Relaxed structures: I4/mmm SnF4(001) on F-43m AlAs(100)

2 cells of SnF4(001) on 2 of AlAs(100), with [1-10] along [001]; the film is strained by −1.4% and −1.4% in the plane and +0.5% along its normal. The learned potential PET-MAD placed the film on the substrate, for up to three pairs of terminations. DFT then relaxed up to 6 Å on each side of the interface, with the rest of the substrate held and the rest of the film rigid, and the same atoms of each slab alone.

The interface (14 Al, 14 As, 40 F and 10 Sn atoms), relaxed in r2SCAN+rVV10:
78
Lattice="4.0073 4.0073 0 -4.0073 4.0073 0 0 0 53.76" pbc="T T F"
As -2.001 3.984 7.053
Al -3.483 4.006 8.846
Al -0.526 4.009 8.85
As 0.004 2.005 10.162
As 0 6.012 10.164
Al 2.004 2.027 11.593
Al 2.005 5.987 11.591
As -2.004 4.007 13.002
As 2.004 4.007 13.002
Al 0 0 14.419
Al 0 4.007 14.419
As 0 2.004 15.836
As 0 6.011 15.836
Al -2.004 2.004 17.253
Al 2.004 2.004 17.253
As -2.004 4.007 18.669
As 2.004 4.007 18.669
Al 0 0 20.086
Al 0 4.007 20.086
As 0 1.993 21.483
As 0.001 6.021 21.503
Al 1.989 2.009 22.908
Al 2.019 5.994 22.91
As -1.948 4 24.337
As 1.833 4.003 24.309
Al -0.064 7.842 25.504
Al -0.139 4.34 26.039
F -0.013 6.155 26.019
F 1.21 4.206 27.135
As -0.079 1.523 27.284
F -1.227 4.497 27.428
F -2.565 2.838 28.945
Sn 2.137 4.847 28.943
F 2.522 2.753 29.066
Sn -2.464 4.917 29.188
F 0.416 4.422 29.604
F -0.484 0.836 30.413
F -1.693 4.579 30.882
F 0.987 2.714 31.433
F 0.924 6.4 31.435
F -1.052 2.537 33.31
Sn 0.952 2.537 33.31
F -3.057 4.54 33.309
F 0.951 4.54 33.309
F -1.052 6.544 33.31
Sn 0.952 6.544 33.31
F 0.951 2.536 35.214
F -1.052 4.54 35.225
F 2.955 4.54 35.225
F 0.951 6.544 35.214
F -1.053 2.537 37.129
F -3.056 4.54 37.131
Sn -1.052 4.54 37.13
F 0.952 4.54 37.131
Sn 2.955 4.54 37.13
F -1.053 6.544 37.129
F 0.952 2.537 39.046
F -1.053 4.54 39.035
F 2.955 4.54 39.035
F 0.952 6.544 39.046
F -3.057 4.54 40.95
F 0.951 4.54 40.95
F -1.052 2.537 40.951
Sn 0.952 2.537 40.951
F -1.052 6.544 40.951
Sn 0.952 6.544 40.951
F 0.948 2.539 42.846
F 0.948 6.546 42.846
F -1.059 4.544 42.971
F 2.949 4.544 42.971
F -1.055 2.534 44.882
F -3.063 4.537 44.88
Sn -1.059 4.537 44.865
F 0.944 4.537 44.88
Sn 2.948 4.537 44.865
F -1.055 6.541 44.882
F -1.069 4.539 46.745
F 2.939 4.539 46.745

The strained slab of I4/mmm SnF4(001) alone (40 F and 10 Sn atoms), relaxed in r2SCAN+rVV10:
50
Lattice="4.0073 4.0073 0 -4.0073 4.0073 0 0 0 33.6" pbc="T T F"
F -1.033 4.486 7.189
F 2.979 4.482 7.19
F -1.344 2.48 9.032
F 0.972 4.171 9.032
F -3.035 4.796 9.038
F -0.717 6.487 9.039
Sn -1.031 4.484 9.061
Sn 2.976 4.483 9.062
F -1.029 4.483 10.951
F 2.976 4.489 10.952
F 0.978 2.484 11.144
F 0.975 6.491 11.143
F -1.025 2.484 13.033
Sn 0.979 2.484 13.032
F -3.03 4.487 13.031
F 0.978 4.487 13.031
F -1.025 6.491 13.033
Sn 0.979 6.491 13.032
F 0.978 2.483 14.936
F -1.025 4.487 14.948
F 2.982 4.487 14.948
F 0.978 6.491 14.936
F -1.026 2.484 16.852
F -3.029 4.487 16.853
Sn -1.025 4.487 16.852
F 0.979 4.487 16.853
Sn 2.982 4.487 16.852
F -1.026 6.491 16.852
F 0.979 2.484 18.768
F -1.026 4.487 18.757
F 2.982 4.487 18.757
F 0.979 6.491 18.768
F -1.025 2.484 20.673
Sn 0.979 2.484 20.673
F -3.03 4.487 20.672
F 0.978 4.487 20.672
F -1.025 6.491 20.673
Sn 0.979 6.491 20.673
F 0.975 2.486 22.568
F 0.975 6.493 22.568
F -1.032 4.491 22.694
F 2.975 4.491 22.694
F -1.028 2.481 24.604
F -3.036 4.484 24.603
Sn -1.032 4.484 24.587
F 0.971 4.484 24.603
Sn 2.975 4.484 24.587
F -1.028 6.488 24.604
F -1.042 4.486 26.467
F 2.966 4.486 26.467

The interface (14 Al, 14 As, 40 F and 10 Sn atoms), relaxed in r2SCAN+rVV10:
78
Lattice="4.0073 4.0073 0 -4.0073 4.0073 0 0 0 51.84" pbc="T T F"
As -2.002 3.728 6.536
As 2.004 4.293 6.538
Al 2.007 2.007 6.715
Al -4.006 4.005 8.008
Al 0 4.005 8.008
As 0.015 2 9.458
As -0.015 6.009 9.458
Al -2.004 2.004 10.871
Al 2.004 2.004 10.871
As -2.004 4.007 12.287
As 2.004 4.007 12.287
Al 0 0 13.704
Al 0 4.007 13.704
As 0 2.004 15.121
As 0 6.011 15.121
Al -2.004 2.004 16.538
Al 2.004 2.004 16.538
As -2.004 4.007 17.955
As 2.004 4.007 17.955
Al -0.002 4.003 19.381
Al -0.001 8.012 19.353
As -0.006 1.982 20.771
As -0.011 6.024 20.768
Al 1.996 2.005 22.22
Al 1.992 6.01 22.21
As -1.934 4.002 23.591
As 1.897 4.011 23.6
Al -0.024 3.918 25.081
F -0.002 2.523 26.005
F -0.087 5.37 26.025
F 3.386 3.731 27.476
F -2.277 2.421 27.738
F -2.059 5.481 27.874
Sn -0.149 5.942 28.097
F 0.342 4.024 28.197
Sn -0.167 1.875 28.532
F 0.036 6.293 29.968
F 2.402 4.457 30.144
F -1.662 4.112 30.162
F 0.546 2.285 30.332
F -1.639 2.263 32.059
F -3.641 4.266 32.061
Sn -1.638 4.266 32.06
F 0.366 4.266 32.061
Sn 2.37 4.266 32.06
F -1.639 6.27 32.059
F 0.366 2.262 33.976
F -1.638 4.266 33.965
F 2.369 4.266 33.965
F 0.366 6.27 33.976
F -1.638 2.262 35.881
Sn 0.366 2.263 35.881
F -3.642 4.266 35.88
F 0.365 4.266 35.88
F -1.638 6.27 35.881
Sn 0.366 6.27 35.881
F 0.365 2.262 37.785
F -1.637 4.266 37.797
F 2.37 4.266 37.797
F 0.365 6.269 37.785
F -1.639 2.263 39.7
F -3.641 4.266 39.702
Sn -1.638 4.266 39.701
F 0.366 4.266 39.702
Sn 2.37 4.266 39.701
F -1.639 6.27 39.7
F -1.641 4.268 41.596
F 2.366 4.268 41.596
F 0.359 2.266 41.722
F 0.359 6.274 41.722
F -1.645 2.259 43.631
Sn 0.359 2.259 43.616
F -3.644 4.263 43.632
F 0.363 4.263 43.632
F -1.645 6.266 43.631
Sn 0.359 6.266 43.616
F 0.349 2.261 45.495
F 0.349 6.268 45.495
